Relaxed crystal structures

Fe7Ga (Fm-3m), relaxed in r2SCAN:
{"group": "Fm-3m", "cell": {"a": 7.301}, "sites": [["Fe", "24d", 0, 0.25, 0.25], ["Fe", "4a", 0, 0, 0], ["Ga", "4b", 0.5, 0.5, 0.5]]}

Fe6NiGa (Fm-3m), relaxed in r2SCAN:
{"group": "Fm-3m", "cell": {"a": 7.247}, "sites": [["Fe", "24d", 0, 0.25, 0.25], ["Ni", "4a", 0, 0, 0], ["Ga", "4b", 0.5, 0.5, 0.5]]}

Fe6ZnGa (Fm-3m), relaxed in r2SCAN:
{"group": "Fm-3m", "cell": {"a": 7.278}, "sites": [["Fe", "24d", 0, 0.25, 0.25], ["Zn", "4a", 0, 0, 0], ["Ga", "4b", 0.5, 0.5, 0.5]]}

Fe6PtGa (Fm-3m), relaxed in r2SCAN:
{"group": "Fm-3m", "cell": {"a": 7.409}, "sites": [["Fe", "24d", 0, 0.25, 0.25], ["Pt", "4a", 0, 0, 0], ["Ga", "4b", 0.5, 0.5, 0.5]]}

Fe6CuGa (Fm-3m), relaxed in r2SCAN:
{"group": "Fm-3m", "cell": {"a": 7.261}, "sites": [["Fe", "24d", 0, 0.25, 0.25], ["Cu", "4a", 0, 0, 0], ["Ga", "4b", 0.5, 0.5, 0.5]]}

MnFe6Ga (Fm-3m), relaxed in r2SCAN:
{"group": "Fm-3m", "cell": {"a": 7.262}, "sites": [["Fe", "24d", 0, 0.25, 0.25], ["Mn", "4a", 0, 0, 0], ["Ga", "4b", 0.5, 0.5, 0.5]]}

Fe2CoGa (Fm-3m), relaxed in r2SCAN:
{"group": "Fm-3m", "cell": {"a": 5.78}, "sites": [["Fe", "8c", 0.25, 0.25, 0.25], ["Co", "4a", 0, 0, 0], ["Ga", "4b", 0.5, 0.5, 0.5]]}

Fe6ZnGa (P4/mmm), relaxed in r2SCAN:
{"group": "P4/mmm", "cell": {"a": 3.636, "c": 7.316}, "sites": [["Zn", "1a", 0, 0, 0], ["Ga", "1b", 0, 0, 0.5], ["Fe", "1c", 0.5, 0.5, 0], ["Fe", "1d", 0.5, 0.5, 0.5], ["Fe", "4i", 0, 0.5, 0.2498]]}

Fe6ZnGa (P-6m2), relaxed in r2SCAN:
{"group": "P-6m2", "cell": {"a": 5.169, "c": 4.202}, "sites": [["Zn", "1c", "1/3", "2/3", 0], ["Ga", "1f", "2/3", "1/3", 0.5], ["Fe", "3j", 0.8408, 0.1592, 0], ["Fe", "3k", 0.1601, 0.8399, 0.5]]}

Fe6ZnGa (R-3m), relaxed in r2SCAN:
{"group": "R-3m", "cell": {"a": 4.1, "c": 20.114}, "sites": [["Zn", "3a", 0, 0, 0], ["Ga", "3b", 0, 0, 0.5], ["Fe", "6c", 0, 0, 0.124], ["Fe", "6c", 0, 0, 0.2489], ["Fe", "6c", 0, 0, 0.374]]}
